Relaxed crystal structures

Hg4ZnS5 (R3m), relaxed in r2SCAN:
{"group": "R3m", "cell": {"a": 4.099, "c": 50.846}, "sites": [["Hg", "3a", 0, 0, 0], ["Hg", "3a", 0, 0, 0.1958], ["Hg", "3a", 0, 0, 0.4023], ["Hg", "3a", 0, 0, 0.5979], ["Zn", "3a", 0, 0, 0.7982], ["S", "3a", 0, 0, 0.0499], ["S", "3a", 0, 0, 0.2457], ["S", "3a", 0, 0, 0.4524], ["S", "3a", 0, 0, 0.6478], ["S", "3a", 0, 0, 0.8439]]}
